Relaxed surfaces of HfTi3C4 (Cmmm)

Miller indices refer to the conventional cell with roughly a = 6.2 Å, b = 8.8 Å, c = 3.1 Å. A slab's termination, or an adsorbate's site, needn't be the most stable one. Unless it was free, the lattice is the bulk crystal's, which may come from another functional.

A (201) slab (16 C, 4 Hf and 12 Ti atoms), relaxed in r2SCAN:
32
Lattice="6.2426 0 0 0.0052 6.2426 0 0 0 21.7004" pbc="T T F"
Hf 1.567 1.566 7.532
C 3.155 3.153 7.527
C 6.217 6.212 7.477
C 6.214 3.15 7.561
Ti 4.678 4.674 7.641
C 3.156 6.211 7.561
Ti 4.674 1.573 7.664
Ti 1.577 4.673 7.664
C 4.653 1.589 9.748
C 1.593 4.652 9.748
C 4.658 4.654 9.717
Hf 0.004 0.004 9.757
Ti 3.116 0.006 9.757
C 1.59 1.589 9.758
Ti 0.008 3.116 9.757
Ti 3.117 3.115 9.773
Ti 1.565 1.564 11.927
Ti 4.675 1.563 11.944
C 3.093 3.09 11.942
Ti 1.567 4.673 11.944
Hf 4.679 4.675 11.943
C 0.025 0.025 11.983
C 3.09 0.027 11.953
C 0.029 3.09 11.953
Ti 3.106 0.006 14.037
Ti 0.009 3.106 14.037
Ti 0.005 0.005 14.059
C 4.711 1.528 14.139
C 1.532 4.71 14.139
C 1.527 1.526 14.174
Hf 3.116 3.113 14.168
C 4.713 4.709 14.224

A (201) slab with CO added as an adsorbate (17 C, 4 Hf, 1 O and 12 Ti atoms), relaxed in r2SCAN with the first 16 atoms held:
34
Lattice="6.2426 0 0 0.0052 6.2426 0 0 0 21.7004" pbc="T T F"
C 6.217 6.212 6.227
Hf 1.567 1.566 6.282
C 3.155 3.153 6.277
C 6.214 3.15 6.311
C 3.156 6.211 6.311
Ti 4.674 1.573 6.414
Ti 1.577 4.673 6.414
Ti 4.678 4.674 6.391
Hf 0.004 0.004 8.507
Ti 3.116 0.006 8.507
C 1.59 1.589 8.508
C 4.653 1.589 8.498
Ti 0.008 3.116 8.507
Ti 3.117 3.115 8.523
C 1.593 4.652 8.498
C 4.658 4.654 8.467
Ti 1.568 1.567 10.633
C 0.019 0.019 10.747
C 3.091 0.022 10.719
Ti 4.673 1.563 10.681
C 0.024 3.091 10.719
C 3.099 3.097 10.714
Ti 1.567 4.672 10.681
Hf 4.679 4.675 10.674
Ti 0.061 0.061 12.773
Ti 3.025 0.053 12.763
Ti 0.055 3.025 12.763
C 1.526 1.524 12.896
C 4.722 1.54 12.901
Hf 3.072 3.07 12.889
C 1.543 4.721 12.901
C 4.72 4.714 13.126
C 4.772 4.771 14.435
O 4.82 4.822 15.608
